Relaxed structures from a DFT study of Fe on Au's site at the coherent twin boundary on (111) in Au (Fm-3m)

They can include metastable forms and reference structures, such as a clean host or a free molecule. Learned potentials proposed many of the starting structures, and made any amorphous part.

A guest at one site (Au167Fe, net moment 3.3 μB), relaxed in r2SCAN:
168
Lattice="8.7494 -5.0515 0 0 10.1029 0 0 0 33.4003" pbc="T T T"
Au 2.916 0.026 0.028
Au 1.481 2.513 0.028
Au 4.352 2.513 0.028
Au 5.833 -3.368 2.352
Au 1.477 -0.809 2.352
Au 4.356 -0.809 2.352
Au 7.291 -0.842 2.352
Au 0.038 1.684 2.352
Fe 2.916 1.684 2.353
Au 5.795 1.684 2.352
Au 1.477 4.177 2.352
Au 4.356 4.177 2.352
Au 7.291 4.209 2.352
Au 0 6.735 2.352
Au 2.916 6.736 2.352
Au 7.296 -4.206 4.726
Au 5.828 -1.682 4.726
Au 8.738 -1.677 4.734
Au 7.287 0.845 4.726
Au 1.481 0.855 4.677
Au 4.352 0.855 4.677
Au 2.916 3.342 4.677
Au 5.844 3.374 4.734
Au 1.457 5.888 4.726
Au 4.375 5.888 4.726
Au 0.005 8.421 4.726
Au 2.916 8.406 4.734
Au 4.375 -2.525 7.124
Au 7.291 -2.526 7.124
Au 0.004 0.002 7.109
Au 2.916 0.005 7.1
Au 5.829 0.002 7.109
Au 1.463 2.523 7.1
Au 4.37 2.523 7.1
Au 7.291 2.525 7.124
Au 2.916 5.047 7.109
Au 0.001 5.052 7.124
Au 5.832 5.052 7.124
Au 1.458 7.578 7.124
Au 2.916 -1.68 9.511
Au 5.834 -1.683 9.515
Au 1.459 0.843 9.506
Au 4.374 0.843 9.506
Au 7.291 0.841 9.515
Au 0.003 3.366 9.511
Au 2.916 3.366 9.506
Au 5.83 3.366 9.511
Au 8.748 3.368 9.515
Au 1.459 5.894 9.515
Au 4.374 5.894 9.515
Au 7.291 5.892 9.515
Au 5.833 -3.368 11.901
Au 1.458 -0.841 11.895
Au 4.375 -0.841 11.895
Au 7.292 -0.843 11.897
Au 0.001 1.683 11.895
Au 2.916 1.684 11.894
Au 5.832 1.683 11.895
Au 1.459 4.209 11.895
Au 4.374 4.209 11.895
Au 7.29 4.209 11.897
Au 0 6.735 11.901
Au 2.916 6.736 11.897
Au 4.374 -2.525 14.282
Au 7.292 -2.526 14.282
Au 0 0 14.282
Au 2.916 0.001 14.281
Au 5.833 0 14.282
Au 1.459 2.525 14.281
Au 4.374 2.525 14.281
Au 7.29 2.526 14.282
Au 0.001 5.051 14.282
Au 2.916 5.051 14.282
Au 5.832 5.051 14.282
Au 1.459 7.578 14.282
Au 7.291 -4.21 16.667
Au 2.916 -1.684 16.668
Au 5.833 -1.684 16.667
Au 1.458 0.842 16.667
Au 4.374 0.842 16.667
Au 7.291 0.842 16.667
Au 0 3.368 16.668
Au 2.916 3.367 16.667
Au 5.833 3.368 16.668
Au 1.458 5.893 16.667
Au 4.374 5.893 16.667
Au 0 8.419 16.667
Au 5.833 -3.368 19.052
Au 1.458 -0.842 19.052
Au 4.375 -0.842 19.052
Au 7.291 -0.842 19.053
Au 0 1.684 19.052
Au 2.916 1.684 19.052
Au 5.833 1.684 19.052
Au 1.458 4.21 19.052
Au 4.375 4.21 19.052
Au 7.291 4.209 19.053
Au 0 6.735 19.052
Au 2.916 6.736 19.053
Au 4.375 -2.525 21.438
Au 7.291 -2.526 21.438
Au 0 0 21.438
Au 2.916 0 21.437
Au 5.833 0 21.438
Au 1.458 2.526 21.437
Au 4.375 2.526 21.437
Au 7.291 2.526 21.438
Au 0 5.051 21.438
Au 2.916 5.052 21.438
Au 5.833 5.051 21.438
Au 1.458 7.577 21.438
Au 7.291 -4.21 23.834
Au 2.916 -1.683 23.834
Au 5.834 -1.684 23.834
Au 1.459 0.842 23.833
Au 4.374 0.842 23.833
Au 7.291 0.841 23.834
Au 0.001 3.367 23.834
Au 2.916 3.367 23.833
Au 5.832 3.367 23.834
Au 1.459 5.894 23.834
Au 4.374 5.894 23.834
Au -0.001 8.419 23.834
Au 4.375 -2.524 26.229
Au 7.293 -2.527 26.229
Au 0.001 0.001 26.23
Au 2.916 0.001 26.232
Au 5.832 0.001 26.23
Au 1.459 2.525 26.232
Au 4.374 2.525 26.232
Au 7.29 2.525 26.229
Au 0.002 5.051 26.229
Au 2.916 5.05 26.23
Au 5.831 5.051 26.229
Au 1.458 7.579 26.229
Au 5.833 -3.368 28.609
Au 1.459 -0.839 28.618
Au 4.374 -0.839 28.618
Au 7.293 -0.843 28.61
Au 0.003 1.683 28.618
Au 2.916 1.684 28.623
Au 5.83 1.683 28.618
Au 1.46 4.208 28.618
Au 4.373 4.208 28.618
Au 7.29 4.209 28.61
Au 0 6.735 28.609
Au 2.916 6.737 28.61
Au 2.916 -1.677 31.006
Au 5.834 -1.684 30.992
Au 1.462 0.844 31.015
Au 4.371 0.844 31.015
Au 7.292 0.841 30.992
Au 0.006 3.364 31.006
Au 2.916 3.363 31.015
Au 5.827 3.364 31.006
Au 8.748 3.367 30.992
Au 1.458 5.894 30.992
Au 4.375 5.894 30.992
Au 7.29 5.893 30.992
Au 4.376 -2.52 33.377
Au 7.296 -2.53 33.377
Au 5.844 -0.007 33.37
Au 7.286 2.522 33.377
Au 0.006 5.049 33.377
Au 5.827 5.049 33.377
Au 8.738 5.045 33.37
Au 2.916 5.065 33.37
Au 1.457 7.583 33.377

A guest at one site (Au167Fe, net moment 3.3 μB), relaxed in r2SCAN:
168
Lattice="8.7494 -5.0515 0 0 10.1029 0 0 0 33.4003" pbc="T T T"
Au 5.836 -3.37 2.365
Au 1.458 -0.842 2.362
Au 4.376 -0.842 2.358
Au 7.291 -0.84 2.358
Au 0 1.684 2.362
Au 2.913 1.682 2.365
Au 5.832 1.683 2.358
Au 1.458 4.211 2.358
Au 4.373 4.209 2.358
Au 7.291 4.21 2.362
Au 0 6.739 2.365
Au 2.918 6.734 2.358
Au 2.928 -1.69 4.735
Au 5.841 -1.688 4.746
Au 4.367 0.837 4.746
Au 7.29 0.851 4.746
Au 0 3.381 4.735
Au 2.909 3.364 4.746
Au 5.821 3.361 4.735
Au 1.459 5.902 4.746
Au 4.382 5.888 4.746
Au 7.315 -4.224 4.769
Au 1.434 0.828 4.769
Au 0 8.447 4.769
Au 7.328 -2.576 7.128
Au 4.381 -2.53 7.128
Fe 0 0 7.128
Au 2.855 -0.007 7.128
Au 5.833 0 7.128
Au 1.422 2.476 7.128
Au 4.368 2.522 7.128
Au 7.316 2.582 7.128
Au 5.895 5.045 7.128
Au 0 5.059 7.128
Au 2.916 5.051 7.128
Au 1.433 7.634 7.128
Au 7.315 -4.224 9.488
Au 2.928 -1.69 9.522
Au 5.841 -1.688 9.511
Au 1.434 0.828 9.488
Au 4.367 0.837 9.511
Au 7.29 0.851 9.511
Au 0 3.381 9.522
Au 2.909 3.364 9.511
Au 5.821 3.361 9.522
Au 1.459 5.902 9.511
Au 4.382 5.888 9.511
Au 0 8.447 9.488
Au 5.836 -3.37 11.892
Au 1.458 -0.842 11.894
Au 4.376 -0.842 11.899
Au 7.291 -0.84 11.899
Au 0 1.684 11.894
Au 2.913 1.682 11.892
Au 5.832 1.683 11.899
Au 1.458 4.211 11.899
Au 4.373 4.209 11.899
Au 7.291 4.21 11.894
Au 0 6.739 11.892
Au 2.918 6.734 11.899
Au 4.374 -2.525 14.283
Au 7.29 -2.526 14.279
Au 0 0 14.278
Au 2.917 0.001 14.279
Au 5.833 0 14.283
Au 1.459 2.526 14.279
Au 4.375 2.526 14.283
Au 7.292 2.525 14.279
Au 0 5.051 14.283
Au 2.916 5.051 14.283
Au 5.833 5.052 14.279
Au 1.458 7.577 14.279
Au 7.292 -4.21 16.663
Au 2.916 -1.683 16.665
Au 5.833 -1.684 16.665
Au 1.458 0.842 16.663
Au 4.374 0.842 16.665
Au 7.291 0.843 16.665
Au 0 3.367 16.665
Au 2.916 3.367 16.665
Au 5.834 3.368 16.665
Au 1.458 5.894 16.665
Au 4.375 5.893 16.665
Au 0 8.42 16.663
Au 5.833 -3.368 19.05
Au 1.458 -0.842 19.049
Au 4.375 -0.842 19.049
Au 7.291 -0.842 19.049
Au 0 1.683 19.049
Au 2.916 1.684 19.05
Au 5.833 1.684 19.049
Au 1.458 4.21 19.049
Au 4.375 4.209 19.049
Au 7.291 4.21 19.049
Au 0 6.736 19.05
Au 2.917 6.735 19.049
Au 4.375 -2.526 21.434
Au 7.292 -2.525 21.433
Au 0 0 21.434
Au 2.917 -0.001 21.433
Au 5.833 0 21.432
Au 1.458 2.526 21.433
Au 4.374 2.525 21.434
Au 7.29 2.526 21.433
Au 0 5.052 21.434
Au 2.916 5.051 21.432
Au 5.833 5.051 21.433
Au 1.459 7.577 21.433
Au 7.291 -4.209 23.828
Au 2.916 -1.683 23.828
Au 5.834 -1.683 23.828
Au 1.459 0.842 23.828
Au 4.375 0.841 23.828
Au 7.29 0.842 23.828
Au 0 3.367 23.828
Au 2.916 3.368 23.828
Au 5.834 3.368 23.828
Au 1.459 5.894 23.828
Au 4.375 5.892 23.828
Au 0 8.419 23.828
Au 4.375 -2.526 26.223
Au 7.292 -2.525 26.224
Au 0 0 26.223
Au 2.917 -0.001 26.224
Au 5.833 0 26.224
Au 1.458 2.526 26.224
Au 4.374 2.525 26.223
Au 7.29 2.526 26.224
Au 0 5.052 26.223
Au 2.916 5.051 26.224
Au 5.833 5.051 26.224
Au 1.459 7.577 26.224
Au 5.833 -3.368 28.607
Au 1.458 -0.842 28.608
Au 4.375 -0.842 28.608
Au 7.291 -0.842 28.608
Au 0 1.683 28.608
Au 2.916 1.684 28.607
Au 5.833 1.684 28.608
Au 1.458 4.21 28.608
Au 4.375 4.209 28.608
Au 7.291 4.21 28.608
Au 0 6.736 28.607
Au 2.917 6.735 28.608
Au 7.292 -4.21 30.994
Au 2.916 -1.683 30.992
Au 5.833 -1.684 30.992
Au 1.458 0.842 30.994
Au 4.374 0.842 30.992
Au 7.291 0.843 30.992
Au 0 3.367 30.992
Au 2.916 3.367 30.992
Au 5.834 3.368 30.992
Au 1.458 5.894 30.992
Au 4.375 5.893 30.992
Au 0 8.42 30.994
Au 4.374 -2.525 33.373
Au 7.29 -2.526 33.377
Au 0 0 33.379
Au 2.917 0.001 33.377
Au 5.833 0 33.374
Au 1.459 2.526 33.377
Au 4.375 2.526 33.373
Au 7.292 2.525 33.377
Au 0 5.051 33.373
Au 2.916 5.051 33.374
Au 5.833 5.052 33.377
Au 1.458 7.577 33.377

A guest at one site (Au167Fe, net moment 3.3 μB), relaxed in r2SCAN:
168
Lattice="8.7494 -5.0515 0 0 10.1029 0 0 0 33.4003" pbc="T T T"
Au 4.386 -0.849 2.35
Au 1.458 4.223 2.35
Au 7.279 4.203 2.35
Au 5.842 -3.373 2.366
Au 1.458 -0.813 2.388
Au 7.301 -0.847 2.366
Au 0.025 1.669 2.388
Au 2.891 1.669 2.388
Au 5.824 1.678 2.366
Au 4.365 4.205 2.366
Au 0 6.746 2.366
Au 2.917 6.746 2.366
Au 7.349 -4.21 4.735
Au 5.834 -1.684 4.734
Au 2.887 -1.633 4.735
Fe 1.458 0.842 4.74
Au 4.316 0.842 4.735
Au 7.291 0.842 4.733
Au 0.029 3.317 4.735
Au 2.887 3.317 4.735
Au 5.832 3.367 4.734
Au 1.458 5.894 4.734
Au 4.375 5.893 4.733
Au 0.029 8.47 4.735
Au 7.277 -2.517 7.133
Au 0.025 0.014 7.094
Au 2.892 0.014 7.094
Au 5.823 0.007 7.113
Au 8.748 -0.012 7.113
Au 1.458 2.497 7.094
Au 4.389 2.534 7.133
Au 7.302 2.531 7.113
Au 2.918 5.039 7.113
Au 5.843 5.058 7.113
Au 1.458 7.561 7.133
Au 4.364 7.582 7.113
Au 7.293 -4.211 9.512
Au 2.917 -1.681 9.512
Au 5.829 -1.682 9.513
Au 1.458 0.842 9.517
Au 4.372 0.84 9.512
Au 7.291 0.842 9.507
Au 0.003 3.367 9.512
Au 2.914 3.367 9.512
Au 5.836 3.37 9.513
Au 1.458 5.889 9.513
Au 4.375 5.893 9.507
Au 0 8.422 9.512
Au 5.831 -3.366 11.896
Au 8.748 -3.367 11.898
Au 4.374 -0.841 11.898
Au 7.289 -0.841 11.896
Au 2.918 1.685 11.898
Au 5.835 1.685 11.896
Au 1.458 4.208 11.898
Au 4.377 4.211 11.896
Au 7.292 4.21 11.898
Au 0 6.733 11.896
Au 2.916 6.733 11.896
Au 1.458 9.26 11.898
Au 4.373 -2.526 14.281
Au 7.29 -2.525 14.28
Au 0 0 14.282
Au 2.916 0 14.282
Au 5.832 0.001 14.281
Au 1.458 2.525 14.282
Au 4.376 2.526 14.28
Au 7.293 2.526 14.281
Au -0.001 5.05 14.281
Au 2.917 5.05 14.281
Au 5.834 5.053 14.281
Au 1.458 7.576 14.28
Au 7.291 -4.209 16.666
Au 2.916 -1.684 16.666
Au 5.833 -1.684 16.665
Au 1.458 0.842 16.666
Au 4.375 0.842 16.666
Au 7.291 0.842 16.665
Au 0 3.367 16.666
Au 2.917 3.367 16.666
Au 5.833 3.368 16.665
Au 1.458 5.893 16.665
Au 4.375 5.893 16.665
Au 0 8.419 16.666
Au 5.833 -3.367 19.05
Au 1.458 -0.841 19.051
Au 4.375 -0.842 19.05
Au 7.291 -0.842 19.05
Au 0.001 1.683 19.051
Au 2.916 1.683 19.051
Au 5.833 1.684 19.05
Au 1.458 4.21 19.05
Au 4.375 4.209 19.05
Au 7.291 4.21 19.05
Au 0 6.735 19.05
Au 2.916 6.735 19.05
Au 4.374 -2.526 21.435
Au 7.291 -2.526 21.435
Au -0.001 0 21.435
Au 2.917 0 21.435
Au 5.833 0.001 21.435
Au 1.458 2.526 21.435
Au 4.375 2.526 21.435
Au 7.292 2.525 21.435
Au -0.001 5.051 21.435
Au 2.917 5.051 21.435
Au 5.833 5.052 21.435
Au 1.458 7.577 21.435
Au 7.291 -4.21 23.831
Au 2.917 -1.684 23.831
Au 5.833 -1.684 23.83
Au 1.458 0.842 23.829
Au 4.375 0.841 23.831
Au 7.291 0.842 23.831
Au 0 3.368 23.831
Au 2.916 3.368 23.831
Au 5.833 3.367 23.83
Au 1.458 5.894 23.83
Au 4.375 5.893 23.831
Au -0.001 8.419 23.831
Au 4.375 -2.526 26.226
Au 7.292 -2.526 26.226
Au 0.001 0 26.226
Au 2.916 0 26.226
Au 5.833 0 26.226
Au 1.458 2.525 26.226
Au 4.374 2.525 26.226
Au 7.291 2.526 26.226
Au 0 5.051 26.226
Au 2.916 5.051 26.226
Au 5.833 5.051 26.226
Au 1.458 7.578 26.226
Au 5.834 -3.368 28.61
Au 1.458 -0.841 28.612
Au 4.374 -0.841 28.61
Au 7.292 -0.842 28.61
Au 0 1.684 28.612
Au 2.916 1.684 28.612
Au 5.832 1.684 28.61
Au 1.458 4.208 28.61
Au 4.374 4.209 28.61
Au 7.292 4.21 28.61
Au 0 6.736 28.61
Au 2.916 6.736 28.61
Au 7.291 -4.209 30.996
Au 2.916 -1.685 30.996
Au 5.832 -1.683 30.992
Au 1.458 0.842 30.997
Au 4.375 0.843 30.996
Au 7.291 0.842 30.992
Au -0.001 3.368 30.996
Au 2.917 3.368 30.996
Au 5.834 3.368 30.992
Au 1.458 5.892 30.992
Au 4.375 5.893 30.992
Au 0 8.418 30.996
Au 7.295 -2.528 33.384
Au 0 0 33.38
Au 2.916 0 33.38
Au 5.835 0 33.377
Au 8.748 0.002 33.377
Au 1.458 2.525 33.38
Au 4.371 2.524 33.384
Au 7.29 2.524 33.377
Au 2.917 5.054 33.377
Au 5.83 5.051 33.377
Au 1.458 7.581 33.384
Au 4.376 7.575 33.377

A guest at one site (Au167Fe, net moment 3.3 μB), relaxed in r2SCAN:
168
Lattice="8.7494 -5.0515 0 0 10.1029 0 0 0 33.4003" pbc="T T T"
Au 1.436 -0.829 2.294
Au 4.37 -0.838 2.344
Au 7.29 -0.848 2.344
Au 0 1.658 2.294
Au 5.839 1.686 2.344
Au 1.459 4.204 2.344
Au 4.379 4.213 2.344
Au 7.314 4.223 2.294
Au 2.911 6.738 2.344
Au 5.822 -3.361 2.352
Au 2.928 1.69 2.352
Au 0 6.722 2.352
Au 7.295 -4.212 4.707
Au 2.911 -1.681 4.715
Au 5.832 -1.683 4.73
Au 1.454 0.84 4.707
Au 4.375 0.842 4.73
Au 7.291 0.841 4.73
Au 0 3.361 4.715
Au 2.917 3.368 4.73
Au 5.838 3.371 4.715
Au 1.458 5.893 4.73
Au 4.374 5.894 4.73
Au 0 8.424 4.707
Au 4.374 -2.526 7.122
Au 7.292 -2.528 7.114
Au 0 0 7.111
Au 2.914 0 7.114
Au 5.833 0 7.124
Au 1.457 2.524 7.114
Au 4.375 2.526 7.122
Au 7.292 2.528 7.114
Au 0 5.051 7.122
Au 2.916 5.051 7.124
Au 5.835 5.051 7.114
Au 1.457 7.579 7.114
Au 7.292 -4.21 9.512
Au 2.916 -1.684 9.513
Au 5.835 -1.685 9.515
Au 1.457 0.841 9.512
Au 4.373 0.841 9.515
Au 7.291 0.844 9.515
Au 0 3.367 9.513
Au 2.915 3.367 9.515
Au 5.833 3.368 9.513
Au 1.458 5.895 9.515
Au 4.376 5.892 9.515
Au 0 8.42 9.512
Au 5.833 -3.368 11.899
Au 1.458 -0.842 11.898
Au 4.374 -0.843 11.899
Au 7.292 -0.842 11.899
Au 0 1.683 11.898
Au 2.916 1.684 11.899
Au 5.833 1.685 11.899
Au 1.457 4.21 11.899
Au 4.375 4.209 11.899
Au 7.291 4.21 11.898
Au 0 6.736 11.899
Au 2.917 6.736 11.899
Au 4.375 -2.526 14.285
Au 7.291 -2.526 14.284
Au 0 0 14.285
Au 2.917 0 14.284
Au 5.833 0 14.283
Au 1.458 2.526 14.284
Au 4.375 2.526 14.285
Au 7.291 2.526 14.284
Au 0 5.052 14.285
Au 2.916 5.051 14.283
Au 5.833 5.051 14.284
Au 1.458 7.577 14.284
Au 7.291 -4.209 16.669
Au 2.916 -1.684 16.67
Au 5.833 -1.684 16.67
Au 1.458 0.842 16.669
Au 4.375 0.841 16.67
Au 7.291 0.842 16.67
Au 0 3.368 16.67
Au 2.916 3.368 16.67
Au 5.833 3.368 16.67
Au 1.459 5.894 16.67
Au 4.375 5.893 16.67
Au 0 8.419 16.669
Au 5.832 -3.367 19.054
Au 1.458 -0.842 19.055
Au 4.375 -0.842 19.056
Au 7.292 -0.842 19.056
Au 0 1.683 19.055
Au 2.917 1.684 19.054
Au 5.833 1.684 19.056
Au 1.458 4.21 19.056
Au 4.375 4.209 19.056
Au 7.292 4.21 19.055
Au 0 6.734 19.054
Au 2.917 6.736 19.056
Au 4.375 -2.526 21.441
Au 7.291 -2.526 21.44
Au 0 0 21.441
Au 2.916 0 21.44
Au 5.833 0 21.44
Au 1.458 2.525 21.44
Au 4.374 2.526 21.441
Au 7.292 2.526 21.44
Au 0 5.052 21.441
Au 2.916 5.051 21.44
Au 5.834 5.052 21.44
Au 1.458 7.578 21.44
Au 7.292 -4.21 23.839
Au 2.916 -1.683 23.836
Au 5.834 -1.684 23.836
Au 1.457 0.841 23.839
Au 4.374 0.841 23.836
Au 7.291 0.843 23.836
Au 0 3.367 23.836
Au 2.915 3.367 23.836
Au 5.834 3.368 23.836
Au 1.458 5.895 23.836
Au 4.376 5.893 23.836
Au 0 8.42 23.839
Au 4.376 -2.527 26.228
Au 7.293 -2.528 26.236
Au 0 0 26.24
Au 2.914 -0.001 26.236
Au 5.833 0 26.227
Au 1.456 2.524 26.236
Au 4.373 2.525 26.228
Au 7.292 2.528 26.236
Au 0 5.053 26.228
Au 2.916 5.051 26.227
Au 5.836 5.051 26.236
Au 1.457 7.58 26.236
Au 5.839 -3.371 28.623
Au 1.454 -0.84 28.632
Au 4.376 -0.842 28.609
Au 7.291 -0.841 28.609
Au 0 1.679 28.632
Au 2.911 1.681 28.623
Au 5.832 1.683 28.609
Au 1.458 4.21 28.609
Au 4.374 4.209 28.609
Au 7.295 4.212 28.632
Au 0 6.742 28.623
Au 2.917 6.735 28.609
Au 7.314 -4.223 31.046
Au 2.928 -1.69 30.988
Au 5.839 -1.686 30.995
Au 1.436 0.829 31.046
Au 4.37 0.838 30.995
Au 7.29 0.848 30.995
Au 0 3.381 30.988
Au 2.911 3.365 30.995
Au 5.822 3.361 30.988
Au 1.459 5.9 30.995
Au 4.38 5.889 30.995
Au 0 8.445 31.046
Au 7.31 -2.558 33.37
Au 4.375 -2.526 33.37
Fe 0 0 33.37
Au 2.879 0 33.37
Au 5.833 0 33.37
Au 1.439 2.493 33.37
Au 4.375 2.526 33.37
Au 7.31 2.559 33.37
Au 0 5.052 33.37
Au 2.916 5.051 33.37
Au 5.871 5.051 33.37
Au 1.439 7.61 33.37
